Relaxed surfaces of WAl6 (Cmcm)

Miller indices refer to the conventional cell with roughly a = 7.7 Å, b = 6.7 Å, c = 9.1 Å. A slab's termination, or an adsorbate's site, needn't be the most stable one. Unless it was free, the lattice is the bulk crystal's, which may come from another functional.

A (100) slab with Cl added as an adsorbate (36 Al, 1 Cl and 6 W atoms), relaxed in RPBE with the first 24 atoms held:
43
Lattice="6.8475 0 0 0 9.1322 0 0 0 25.3009" pbc="T T F"
Al 0 0 6.306
Al 0 4.566 6.306
Al 4.897 2.283 6.367
Al 1.951 6.849 6.367
Al 2.556 0.945 7.176
Al 2.556 3.621 7.176
Al 4.291 5.511 7.176
Al 4.291 8.187 7.176
W 0.344 2.283 7.537
W 6.503 6.849 7.537
Al 0 0 8.916
Al 0 4.566 8.916
Al 4.987 2.283 9.042
Al 1.86 6.849 9.042
Al 3.424 0 10.011
Al 1.516 2.283 9.97
Al 3.424 4.566 10.011
Al 5.331 6.849 9.97
Al 6.022 0.955 11.4
W 3.776 2.283 11.4
Al 6.022 3.612 11.4
Al 0.825 5.521 11.4
W 3.072 6.849 11.4
Al 0.825 8.178 11.4
Al 1.5 2.267 12.796
Al 3.441 4.579 12.765
Al 5.342 6.834 12.817
Al 3.477 9.111 12.769
Al 1.888 6.859 13.763
Al 4.92 2.289 13.858
Al 6.821 4.553 13.874
Al 6.768 9.121 13.875
W 0.354 2.267 15.226
W 6.53 6.832 15.245
Al 2.588 0.934 15.435
Al 2.574 3.614 15.45
Al 4.315 5.509 15.624
Al 4.327 8.177 15.66
Al 1.98 6.818 16.44
Al 0.071 4.545 16.482
Al 0.114 9.114 16.479
Al 5.014 2.23 16.617
Cl 4.296 2.285 18.664

A (100) slab with OH added as an adsorbate (36 Al, 1 H, 1 O and 6 W atoms), relaxed in RPBE with the first 24 atoms held:
44
Lattice="6.8475 0 0 0 9.1322 0 0 0 25.3009" pbc="T T F"
Al 0 0 6.306
Al 0 4.566 6.306
Al 4.897 2.283 6.367
Al 1.951 6.849 6.367
Al 2.556 0.945 7.176
Al 2.556 3.621 7.176
Al 4.291 5.511 7.176
Al 4.291 8.187 7.176
W 0.344 2.283 7.537
W 6.503 6.849 7.537
Al 0 0 8.916
Al 0 4.566 8.916
Al 4.987 2.283 9.042
Al 1.86 6.849 9.042
Al 3.424 0 10.011
Al 1.516 2.283 9.97
Al 3.424 4.566 10.011
Al 5.331 6.849 9.97
Al 6.022 0.955 11.4
W 3.776 2.283 11.4
Al 6.022 3.612 11.4
Al 0.825 5.521 11.4
W 3.072 6.849 11.4
Al 0.825 8.178 11.4
Al 3.533 4.585 12.729
Al 3.256 0.046 12.771
Al 1.496 2.374 12.797
Al 5.354 6.92 12.805
Al 4.953 2.108 13.783
Al 1.932 6.729 13.848
Al 0.237 0.03 13.899
Al 6.666 4.619 13.879
W 0.343 2.357 15.225
Al 4.243 8.276 15.184
Al 2.587 3.671 15.344
W 6.476 6.902 15.271
Al 2.539 1.012 15.858
Al 4.269 5.652 16.072
Al 4.892 2.527 16.432
Al 6.627 0.115 16.46
Al 0.054 4.641 16.468
Al 1.896 7.333 16.465
O 3.094 6.316 17.522
H 2.718 5.622 18.091

A (100) slab (36 Al and 6 W atoms), relaxed in RPBE with the first 24 atoms held:
42
Lattice="6.8475 0 0 0 9.1322 0 0 0 25.3009" pbc="T T F"
Al 0 0 6.306
Al 0 4.566 6.306
Al 4.897 2.283 6.367
Al 1.951 6.849 6.367
Al 2.556 0.945 7.176
Al 2.556 3.621 7.176
Al 4.291 5.511 7.176
Al 4.291 8.187 7.176
W 0.344 2.283 7.537
W 6.503 6.849 7.537
Al 0 0 8.916
Al 0 4.566 8.916
Al 4.987 2.283 9.042
Al 1.86 6.849 9.042
Al 3.424 0 10.011
Al 1.516 2.283 9.97
Al 3.424 4.566 10.011
Al 5.331 6.849 9.97
Al 6.022 0.955 11.4
W 3.776 2.283 11.4
Al 6.022 3.612 11.4
Al 0.825 5.521 11.4
W 3.072 6.849 11.4
Al 0.825 8.178 11.4
Al 3.419 0 12.782
Al 1.515 2.286 12.824
Al 3.428 4.566 12.782
Al 5.332 6.851 12.823
Al 4.979 2.28 13.76
Al 1.868 6.845 13.76
Al 0.007 0 13.882
Al 6.84 4.567 13.882
W 0.34 2.284 15.255
W 6.504 6.851 15.253
Al 2.552 0.942 15.627
Al 2.555 3.62 15.626
Al 4.291 5.509 15.619
Al 4.289 8.186 15.628
Al 4.896 2.286 16.433
Al 1.948 6.855 16.433
Al 6.841 0.001 16.491
Al 0.002 4.568 16.492
